Relaxed point defects in Mg4Te3S (Pmm2)

Each is one defect in a periodic cell, named by the atoms that it adds and removes. Nearby atoms may have rearranged, and its site needn't be the most stable one. Unless it was free, the lattice is the bulk crystal's, which may come from another functional.

Mg in place of one S atom (Mg25S5Te18, charge -2), loosely relaxed in r2SCAN+rVV10:
48
Lattice="0 8.8913 -6.1707 0 8.8913 6.1707 13.2403 0 0" pbc="T T T"
Mg 8.828 8.879 -6.138
Te 2.188 8.941 -4.469
Te 11.059 8.9 -4.498
Te 6.639 8.923 -4.437
Mg 2.173 11.833 -3.894
Mg 11.092 6.411 -3.184
Mg 2.188 6.506 -3.169
Mg 6.482 6.421 -3.132
Mg 6.6 11.319 -2.974
Mg 11.026 11.289 -2.997
Te 8.802 2.256 -1.562
Te 8.803 6.443 -1.577
Te 0.14 11.249 -1.584
Te 4.253 11.305 -1.559
Te 4.458 2.418 -1.539
Te 8.933 15.451 -1.457
Te 0.006 6.392 -1.403
Te 0.095 15.42 -1.425
Te 4.323 6.442 -1.346
Te 8.819 11.173 -1.329
Te 4.576 15.543 -1.248
Mg 0.058 8.896 -0.117
Mg 4.313 8.957 -0.092
Mg 8.789 8.736 -0.045
Mg 4.395 0.183 0.083
Mg 8.804 4.358 0.274
Mg 0.023 13.26 0.315
Mg 4.403 13.274 0.361
Mg 8.82 13.364 0.369
Mg 12.991 3.904 0.643
Mg 2.071 5.541 0.647
Mg 4.567 4.113 0.845
Te 11.043 8.755 1.523
Te 6.564 8.777 1.565
S 6.626 13.315 1.592
S 11.035 13.294 1.553
S 2.201 13.411 1.574
S 6.852 4.396 1.742
S 10.795 4.356 1.689
Te 2.184 9.031 1.666
Mg 6.579 11.228 2.922
Mg 10.983 11.199 2.876
Mg 11.181 6.387 3.024
Mg 2.219 11.438 3.012
Mg 6.655 6.434 3.104
Mg 2.451 6.583 3.152
Te 13.144 11.144 4.524
Mg 0.047 8.895 6.145

Mg in place of one S atom (Mg25S5Te18, charge -4), loosely relaxed in r2SCAN+rVV10:
48
Lattice="0 8.8913 -6.1707 0 8.8913 6.1707 13.2403 0 0" pbc="T T T"
Te 6.652 9.021 -4.632
Te 11.01 8.999 -4.619
Te 2.219 9.224 -4.474
Mg 2.255 6.543 -3.483
Mg 6.601 6.541 -3.344
Mg 11.032 6.521 -3.296
Mg 11.127 11.384 -3.157
Mg 6.536 11.336 -3.079
Mg 2.265 11.912 -2.574
Te 4.433 6.543 -1.727
Te 0.013 6.563 -1.744
Te 8.837 2.384 -1.635
Te 8.809 6.527 -1.618
Te 4.43 2.423 -1.548
Te 13.18 2.438 -1.518
Te 8.853 11.201 -1.5
Te 4.313 15.442 -1.407
Te 8.788 15.428 -1.44
Te 0.089 15.456 -1.397
Te 13.108 11.094 -1.259
Te 4.562 11.022 -1.169
Mg 8.817 8.824 -0.091
Mg 0.042 8.675 0.04
Mg 4.342 8.571 0.144
Mg 8.83 4.437 0.278
Mg 8.823 13.292 0.326
Mg 13.225 13.342 0.349
Mg 4.412 13.349 0.363
Mg 4.485 4.891 0.634
Mg 13.192 4.858 0.585
Mg 2.222 3.239 0.748
S 2.188 13.247 1.527
S 10.984 13.332 1.546
S 6.795 4.395 1.634
S 10.877 4.501 1.619
Te 10.977 8.731 1.611
Te 6.683 8.759 1.641
S 6.667 13.324 1.551
Te 2.148 8.73 1.775
Mg 2.237 5.702 2.526
Mg 11.099 11.238 2.874
Mg 6.559 11.261 2.911
Mg 2.167 11.247 2.962
Mg 6.484 6.371 3.086
Mg 11.11 6.408 3.163
Mg 8.834 8.972 6.04
Mg 4.359 8.941 6.112
Mg 0.061 8.958 6.122

Mg in place of one S atom (Mg25S5Te18, charge +3, atomic moments summing to 0.3 μB), relaxed in r2SCAN+rVV10:
48
Lattice="0 8.8913 -6.1707 0 8.8913 6.1707 13.2403 0 0" pbc="T T T"
Mg 4.581 8.906 -6.121
Te 2.24 8.884 -4.643
Te 11.065 8.967 -4.495
Te 6.732 8.905 -4.439
Mg 2.243 6.501 -3.272
Mg 11.082 6.542 -3.274
Mg 6.721 6.442 -3.109
Mg 11.002 11.352 -3.101
Mg 6.692 11.262 -2.985
Mg 2.251 10.816 -2.752
Te 4.41 2.336 -1.491
Te 0.063 2.426 -1.45
Te 4.405 6.551 -1.482
Te 8.985 2.445 -1.409
Te 8.982 6.44 -1.401
Te 0.066 6.462 -1.444
Te 4.495 11.245 -1.355
Te 8.887 11.233 -1.358
Te 13.199 11.258 -1.433
Te 8.889 15.44 -1.358
Te 13.197 15.418 -1.425
Te 4.501 15.429 -1.348
Mg 11.396 4.443 -0.705
Mg 1.804 4.44 -0.355
Mg 8.884 0.031 -0.007
Mg 4.58 8.877 0.048
Mg 8.889 8.858 -0.007
Mg 13.196 8.882 -0.03
Mg 4.863 4.44 0.211
Mg 0.051 13.336 0.396
Mg 8.866 13.337 0.425
Mg 4.478 13.334 0.461
Mg 8.621 4.441 0.574
Te 2.242 8.899 1.527
S 10.818 4.443 1.643
S 2.242 13.337 1.601
S 11.104 13.336 1.643
Te 11.073 8.808 1.67
Te 6.734 8.878 1.727
S 6.677 13.337 1.657
S 6.596 4.445 1.839
Mg 11.082 11.236 2.888
Mg 2.242 11.281 2.896
Mg 11.006 6.427 3.07
Mg 6.726 11.339 3.057
Mg 6.693 6.521 3.183
Mg 2.253 6.986 3.438
Mg 13.189 8.902 6.148

Mg in place of one S atom (Mg25S5Te18, charge -1, atomic moments summing to 0.3 μB), loosely relaxed in r2SCAN+rVV10:
48
Lattice="0 8.8913 -6.1707 0 8.8913 6.1707 13.2403 0 0" pbc="T T T"
Mg 8.851 8.876 -6.115
Mg 4.411 9.034 -6.069
Te 11.097 8.87 -4.5
Te 2.175 8.981 -4.483
Te 6.653 8.923 -4.426
Mg 2.02 11.869 -3.815
Mg 6.513 6.411 -3.157
Mg 11.061 6.403 -3.155
Mg 2.197 6.512 -3.217
Mg 6.63 11.322 -2.966
Mg 11.021 11.263 -3
Te 0.119 11.236 -1.551
Te 4.212 11.342 -1.649
Te 8.818 2.249 -1.538
Te 8.788 6.452 -1.547
Te 0.159 15.376 -1.511
Te 4.422 2.455 -1.411
Te 0.025 6.387 -1.407
Te 4.33 6.47 -1.394
Te 8.933 15.447 -1.427
Te 8.829 11.17 -1.324
Te 4.605 15.534 -1.242
Mg 4.325 8.99 -0.166
Mg 0.046 8.887 -0.095
Mg 8.769 8.753 -0.017
Mg 8.802 4.353 0.278
Mg 0.023 13.277 0.314
Mg 4.402 13.263 0.338
Mg 8.813 13.345 0.389
Mg 2.057 5.525 0.528
Mg 12.924 3.917 0.572
Mg 4.612 4.332 0.828
Te 11.036 8.744 1.537
Te 6.522 8.836 1.577
Te 2.223 8.963 1.64
S 6.6 13.277 1.606
S 11.044 13.304 1.564
S 2.211 13.361 1.581
S 10.789 4.344 1.7
S 6.855 4.421 1.763
Mg 10.974 11.2 2.871
Mg 11.147 6.38 3.047
Mg 6.561 11.245 3.024
Mg 2.228 11.383 3.044
Mg 2.556 6.517 3.116
Mg 6.685 6.481 3.106
Te 13.143 11.114 4.516
Mg 0.057 8.841 6.098

Mg in place of one S atom (Mg25S5Te18, charge -3, atomic moments summing to 0.3 μB), loosely relaxed in r2SCAN+rVV10:
48
Lattice="0 8.8913 -6.1707 0 8.8913 6.1707 13.2403 0 0" pbc="T T T"
Te 6.628 8.992 -4.632
Te 11.031 8.987 -4.627
Te 2.216 9.082 -4.483
Mg 2.223 6.497 -3.352
Mg 6.622 6.533 -3.304
Mg 11.035 6.527 -3.28
Mg 6.539 11.328 -3.097
Mg 11.104 11.364 -3.144
Mg 2.263 11.72 -2.824
Te 4.452 6.545 -1.676
Te 13.221 6.555 -1.666
Te 8.827 2.39 -1.608
Te 8.821 6.553 -1.588
Te 4.405 2.425 -1.48
Te 13.215 2.432 -1.458
Te 8.837 11.187 -1.49
Te 0.125 15.404 -1.482
Te 4.274 15.396 -1.473
Te 8.799 15.437 -1.413
Te 13.176 11.147 -1.327
Te 4.501 11.106 -1.239
Mg 0.049 8.745 0.024
Mg 8.817 8.839 -0.036
Mg 4.33 8.668 0.092
Mg 8.829 4.458 0.276
Mg 8.828 13.282 0.334
Mg 13.23 13.362 0.347
Mg 4.415 13.375 0.375
Mg 2.222 3.201 0.588
Mg 13.133 4.833 0.643
Mg 4.545 4.856 0.661
S 10.853 4.496 1.649
Te 11.008 8.789 1.64
S 2.192 13.28 1.554
S 6.659 13.324 1.566
S 11.003 13.332 1.56
S 6.815 4.421 1.659
Te 6.639 8.785 1.656
Te 2.162 8.794 1.757
Mg 2.241 5.776 2.351
Mg 6.549 11.28 2.948
Mg 11.099 11.278 2.937
Mg 2.178 11.282 2.973
Mg 6.523 6.39 3.124
Mg 11.087 6.429 3.161
Mg 0.071 8.874 6.097
Mg 4.35 8.87 6.096
Mg 8.83 8.973 6.067

Mg in place of one Te atom (Mg25S6Te17, charge +4), loosely relaxed in r2SCAN+rVV10:
48
Lattice="0 8.8913 -6.1707 0 8.8913 6.1707 13.2403 0 0" pbc="T T T"
Te 11.127 8.888 -4.693
Te 6.549 8.89 -4.627
Mg 6.69 6.464 -3.278
Mg 10.984 6.482 -3.315
Mg 6.686 11.319 -3.28
Mg 10.981 11.297 -3.318
Mg 2.206 5.451 -2.686
Mg 2.183 12.382 -2.658
Te 0.091 2.504 -1.614
Te 4.321 2.476 -1.593
Te 8.854 6.595 -1.561
Te 0.044 6.723 -1.626
Te 4.375 6.715 -1.622
Mg 2.198 8.894 -1.607
Te 0.039 11.044 -1.631
Te 4.364 11.083 -1.642
Te 8.85 11.183 -1.565
Te 0.095 15.253 -1.62
Te 4.319 15.315 -1.588
Te 8.817 2.379 -1.463
Te 8.83 15.396 -1.459
Mg 8.857 8.89 -0.037
Mg 4.784 8.908 0.075
Mg 12.896 8.885 0.119
Mg 4.47 4.51 0.321
Mg 8.817 4.508 0.268
Mg 13.191 4.513 0.316
Mg 13.182 13.248 0.318
Mg 4.476 13.272 0.314
Mg 8.821 13.267 0.267
Te 2.225 8.902 1.294
S 2.209 4.612 1.421
S 2.21 13.179 1.413
S 11.034 4.446 1.489
S 6.618 4.462 1.514
S 6.621 13.322 1.51
S 11.033 13.328 1.497
Te 6.78 8.89 1.793
Te 10.91 8.891 1.857
Mg 2.218 6.63 2.797
Mg 2.214 11.17 2.805
Mg 10.979 6.33 3.023
Mg 6.665 6.37 3.036
Mg 6.663 11.412 3.028
Mg 10.975 11.449 3.035
Mg 12.719 8.879 5.45
Mg 4.81 8.896 5.64
Mg 8.815 8.888 6.091

Mg in place of one Te atom (Mg25S6Te17, charge -2), loosely relaxed in r2SCAN+rVV10:
48
Lattice="0 8.8913 -6.1707 0 8.8913 6.1707 13.2403 0 0" pbc="T T T"
Mg 3.674 8.895 -5.153
Te 10.712 8.898 -4.657
Te 6.48 8.893 -4.495
Mg 1.094 8.92 -3.677
Mg 2.55 6.456 -3.63
Mg 2.609 11.332 -3.572
Mg 11.108 6.522 -3.218
Mg 11.13 11.264 -3.224
Mg 6.641 6.504 -3.088
Mg 6.669 11.296 -3.109
Te 0.185 6.607 -1.662
Te 0.195 11.138 -1.654
Te 13.209 2.342 -1.483
Te 8.77 2.372 -1.546
Te 8.915 6.535 -1.466
Te 8.937 11.265 -1.478
Te 8.759 15.404 -1.536
Te 13.191 15.363 -1.52
Te 4.44 6.503 -1.436
Te 4.493 11.34 -1.417
Te 4.355 2.154 -1.275
Te 4.351 15.672 -1.29
Mg 4.422 8.913 -0.082
Mg 0.035 8.87 -0.033
Mg 8.827 8.903 -0.043
Mg 13.125 17.715 0.02
Mg 4.452 4.41 0.326
Mg 0.068 4.498 0.306
Mg 0.052 13.238 0.313
Mg 4.454 13.444 0.348
Mg 8.817 4.42 0.351
Mg 8.81 13.355 0.369
S 11.056 4.415 1.527
S 2.247 4.638 1.539
S 2.24 13.126 1.529
S 11.05 13.353 1.549
S 6.644 4.437 1.625
Te 2.23 8.892 1.63
Te 6.62 8.907 1.625
Te 11.051 8.882 1.616
S 6.637 13.369 1.649
Mg 11.008 6.408 2.988
Mg 11.039 11.351 3.002
Mg 2.274 6.507 3.106
Mg 6.444 6.466 3.066
Mg 2.267 11.272 3.119
Mg 6.449 11.336 3.082
Mg 8.519 8.893 6.034

Mg in place of one Te atom (Mg25S6Te17, charge -4), loosely relaxed in r2SCAN+rVV10:
48
Lattice="0 8.8913 -6.1707 0 8.8913 6.1707 13.2403 0 0" pbc="T T T"
Mg 3.392 9.279 -5.483
Te 11.102 8.755 -4.621
Te 6.476 8.9 -4.641
Mg 0.913 9.322 -4.041
Mg 2.605 11.412 -3.482
Mg 6.662 6.551 -3.188
Mg 2.016 6.805 -3.203
Mg 11.35 11.176 -3.179
Mg 6.606 11.252 -3.143
Mg 11.167 6.45 -3.028
Te 4.405 2.302 -1.553
Te 8.82 2.257 -1.551
Te 4.418 6.555 -1.57
Te 8.948 11.225 -1.555
Te 13.184 15.269 -1.628
Te 8.823 15.445 -1.582
Te 8.84 6.474 -1.464
Te 0.167 11.215 -1.276
Te 4.502 11.356 -1.34
Te 4.46 15.68 -1.323
Te 13.238 6.172 -1.172
Mg 0.092 8.718 -0.089
Mg 4.409 8.893 -0.122
Mg 8.828 8.873 -0.097
Mg 8.788 17.714 0.035
Mg 4.493 4.408 0.245
Mg 8.836 4.335 0.338
Mg 8.829 13.374 0.259
Mg 0.028 13.359 0.444
Mg 4.436 13.512 0.386
Mg 0.226 3.7 0.68
Te 11.034 8.801 1.545
S 10.988 4.248 1.562
S 6.654 4.401 1.592
S 2.452 4.71 1.557
Te 2.271 8.908 1.631
Te 6.629 8.866 1.58
S 6.705 13.401 1.577
S 10.953 13.431 1.555
S 2.25 13.526 1.59
Mg 10.962 11.315 2.812
Mg 11.015 6.315 2.866
Mg 2.269 11.453 2.891
Mg 6.512 6.427 3.042
Mg 6.564 11.344 2.974
Mg 2.337 6.526 3.126
Te 13.177 11.272 4.327
Mg 0.724 8.884 5.579

Mg in place of one Te atom (Mg25S6Te17, charge +3, atomic moments summing to 0.3 μB), loosely relaxed in r2SCAN+rVV10:
48
Lattice="0 8.8913 -6.1707 0 8.8913 6.1707 13.2403 0 0" pbc="T T T"
Te 6.552 8.886 -4.583
Te 11.097 8.879 -4.611
Mg 10.987 6.443 -3.264
Mg 6.68 11.336 -3.261
Mg 10.977 11.317 -3.277
Mg 6.675 6.441 -3.248
Mg 2.217 5.893 -2.953
Mg 2.199 12.092 -2.835
Mg 2.192 8.918 -1.977
Te 0.073 2.42 -1.575
Te 4.342 2.42 -1.572
Te 13.216 6.607 -1.557
Te 13.212 11.142 -1.573
Te 4.435 11.161 -1.578
Te 0.085 15.324 -1.596
Te 4.336 15.35 -1.58
Te 8.826 2.357 -1.45
Te 4.447 6.608 -1.547
Te 8.836 6.571 -1.538
Te 8.833 11.197 -1.542
Te 8.827 15.413 -1.448
Mg 4.725 8.889 0.03
Mg 8.837 8.884 -0.048
Mg 12.937 8.873 0.048
Mg 4.472 4.478 0.31
Mg 8.827 4.49 0.289
Mg 13.191 4.478 0.306
Mg 4.472 13.29 0.307
Mg 8.826 13.28 0.29
Mg 13.189 13.28 0.308
Te 2.214 8.919 1.253
S 2.21 4.601 1.422
S 2.21 13.213 1.429
S 11.025 4.443 1.515
S 6.634 4.457 1.524
S 6.63 13.324 1.523
S 11.027 13.32 1.516
Te 6.733 8.894 1.773
Te 10.931 8.882 1.794
Mg 2.216 6.632 2.807
Mg 2.209 11.201 2.84
Mg 6.656 6.382 3.037
Mg 10.997 6.354 3.037
Mg 6.653 11.403 3.044
Mg 11.001 11.408 3.042
Mg 12.716 8.869 5.579
Mg 4.879 8.884 5.652
Mg 8.814 8.886 6.145

Mg in place of one Te atom (Mg25S6Te17, charge -1, atomic moments summing to 0.3 μB), loosely relaxed in r2SCAN+rVV10:
48
Lattice="0 8.8913 -6.1707 0 8.8913 6.1707 13.2403 0 0" pbc="T T T"
Mg 3.649 8.905 -5.297
Te 10.916 8.887 -4.61
Te 6.461 8.899 -4.497
Mg 1.132 8.916 -3.653
Mg 2.487 6.397 -3.63
Mg 2.516 11.404 -3.592
Mg 11.088 6.456 -3.19
Mg 11.104 11.318 -3.198
Mg 6.643 6.478 -3.127
Mg 6.655 11.323 -3.135
Te 0.181 6.618 -1.675
Te 0.185 11.141 -1.663
Te 8.779 2.355 -1.479
Te 13.226 2.388 -1.479
Te 4.415 6.522 -1.518
Te 8.891 6.54 -1.483
Te 4.445 11.298 -1.501
Te 8.907 11.251 -1.494
Te 13.212 15.343 -1.501
Te 8.773 15.419 -1.471
Te 4.344 2.161 -1.244
Te 4.347 15.65 -1.245
Mg 4.413 8.904 -0.103
Mg 0.025 8.876 -0.025
Mg 8.812 8.898 -0.043
Mg 0.058 4.542 0.318
Mg 4.462 4.464 0.297
Mg 0.043 13.212 0.325
Mg 4.463 13.356 0.311
Mg 8.808 4.456 0.363
Mg 8.805 13.318 0.375
S 11.056 4.456 1.541
S 2.259 4.698 1.511
S 2.251 13.087 1.506
S 6.628 4.49 1.635
Te 2.232 8.893 1.628
Te 6.598 8.899 1.623
Te 11.039 8.883 1.62
S 6.625 13.31 1.648
S 11.05 13.309 1.559
Mg 10.996 6.435 3.024
Mg 11.015 11.326 3.035
Mg 2.285 6.527 3.122
Mg 6.471 6.496 3.118
Mg 2.281 11.26 3.121
Mg 6.471 11.297 3.124
Mg 13.187 8.849 6.058
Mg 8.613 8.89 6.134

Mg in place of one Te atom (Mg25S6Te17, charge -3, atomic moments summing to 0.3 μB), loosely relaxed in r2SCAN+rVV10:
48
Lattice="0 8.8913 -6.1707 0 8.8913 6.1707 13.2403 0 0" pbc="T T T"
Mg 3.508 8.925 -5.312
Te 11.071 8.894 -4.716
Te 6.48 8.881 -4.584
Mg 2.534 6.565 -3.586
Mg 1.021 8.958 -3.603
Mg 2.65 11.266 -3.579
Mg 11.116 6.525 -3.202
Mg 6.646 11.25 -3.154
Mg 11.147 11.248 -3.204
Mg 6.629 6.535 -3.13
Te 8.808 2.315 -1.566
Te 13.227 2.354 -1.572
Te 0.14 6.529 -1.572
Te 0.182 11.183 -1.59
Te 13.214 15.337 -1.58
Te 8.777 15.44 -1.565
Te 8.902 6.532 -1.494
Te 8.922 11.246 -1.511
Te 4.402 2.191 -1.395
Te 4.459 6.498 -1.429
Te 4.511 11.371 -1.398
Te 4.391 15.654 -1.392
Mg 0.055 8.86 -0.06
Mg 4.414 8.925 -0.109
Mg 8.834 8.895 -0.058
Mg 0.061 4.414 0.319
Mg 4.454 4.365 0.305
Mg 8.839 4.377 0.305
Mg 0.044 13.28 0.334
Mg 8.822 13.38 0.315
Mg 4.452 13.519 0.351
S 11.046 4.375 1.525
S 2.256 4.582 1.516
S 2.245 13.229 1.521
S 11.029 13.38 1.535
S 6.675 4.393 1.58
Te 2.237 8.899 1.617
Te 6.627 8.906 1.592
Te 11.061 8.868 1.585
S 6.67 13.403 1.61
Mg 11.042 11.349 2.949
Mg 6.472 6.435 2.995
Mg 11.013 6.394 2.957
Mg 2.294 6.469 3.049
Mg 2.286 11.331 3.049
Mg 6.505 11.357 3.016
Mg 0.442 8.825 6.037
Mg 8.704 8.879 6.161

One interstitial Mg atom (Mg49S12Te36, charge +2), relaxed in r2SCAN+rVV10:
97
Lattice="0 8.8913 -12.3415 0 -8.8913 -12.3415 -13.2403 8.8913 0" pbc="T T T"
S -6.622 4.462 -23.144
Mg -6.626 2.436 -21.722
Mg -2.201 2.437 -21.721
Mg -6.642 6.436 -21.659
Mg -11.042 6.45 -21.694
Te -4.414 2.415 -20.055
Te -0.021 -2.379 -20.026
Te -0.021 2.38 -20.026
Te -8.85 6.549 -20.02
Mg -4.417 0.005 -18.802
Mg -13.075 8.891 -18.712
Mg -8.821 8.893 -18.579
Mg -13.221 4.418 -18.203
Mg -8.845 4.471 -18.2
Mg -4.414 4.488 -18.204
Mg -13.221 13.365 -18.202
Te -6.641 0.002 -16.974
Te -2.191 0.001 -16.977
S -11.033 4.445 -16.957
S -6.625 4.482 -16.979
S -2.201 4.481 -16.981
Te -11.036 8.891 -16.895
Te -6.616 8.892 -16.919
Mg -2.088 -2.535 -15.536
Mg -11.057 2.444 -15.519
Mg -6.736 2.538 -15.53
Mg -2.091 2.536 -15.533
Mg -11.01 6.446 -15.52
Mg -6.631 6.482 -15.517
Mg -2.196 6.482 -15.52
Mg -11.01 11.336 -15.519
Mg -4.414 -0.002 -15.393
Te -4.413 -2.311 -13.887
Te -4.413 2.309 -13.882
Te -4.412 6.508 -13.86
Te -0.005 -6.535 -13.849
Te -8.854 2.351 -13.837
Te -13.213 6.547 -13.84
Te -8.824 6.54 -13.848
Te -0.006 6.538 -13.848
Te -13.213 11.241 -13.839
Te -8.821 11.246 -13.848
Mg -8.878 0.001 -12.4
Mg -13.186 8.894 -12.399
Mg -8.815 8.893 -12.415
Mg -4.413 8.891 -12.427
Mg -4.413 -0.002 -12.141
Mg -4.414 -4.511 -11.974
Mg -13.23 4.435 -12.024
Mg -8.838 4.462 -12.021
Mg -4.413 4.509 -11.97
Mg -8.837 13.326 -12.023
Mg -13.23 13.351 -12.021
S -2.205 -4.429 -10.802
S -11.035 4.446 -10.792
S -6.622 4.431 -10.801
S -2.204 4.431 -10.799
Te -6.606 8.892 -10.752
Te -2.219 8.893 -10.752
S -11.033 13.338 -10.792
Te -11.063 -0.001 -10.729
Te -6.698 0.001 -10.698
Te -2.129 0 -10.7
Te -11.002 8.893 -10.729
Mg -11.044 2.441 -9.356
Mg -11.023 6.451 -9.356
Mg -6.623 6.457 -9.38
Mg -2.203 6.458 -9.378
Mg -11.023 11.333 -9.354
Mg -2.186 -2.455 -9.318
Mg -6.641 2.456 -9.318
Mg -2.186 2.455 -9.316
Te -4.413 -2.341 -7.701
Te -8.852 2.343 -7.684
Te -4.415 2.341 -7.699
Te -13.215 6.549 -7.684
Te -8.806 6.513 -7.687
Te -4.414 6.485 -7.708
Te -13.214 11.232 -7.682
Te -8.807 11.27 -7.685
Mg -8.994 8.891 -6.371
Mg -4.415 0 -6.246
Mg -0.006 -0.001 -6.237
Mg -8.847 4.419 -5.862
Mg -4.414 4.407 -5.863
Te -2.212 0.002 -4.579
S -11.033 4.445 -4.615
S -6.627 4.411 -4.641
S -2.201 4.411 -4.641
Te -11.031 8.89 -4.552
Mg -6.632 2.412 -3.179
Mg -2.196 2.412 -3.179
Mg -11.058 6.446 -3.177
Mg -6.737 6.356 -3.195
Te -4.414 2.382 -1.523
Te -8.853 6.545 -1.5
Mg -0.01 0.001 -0.074
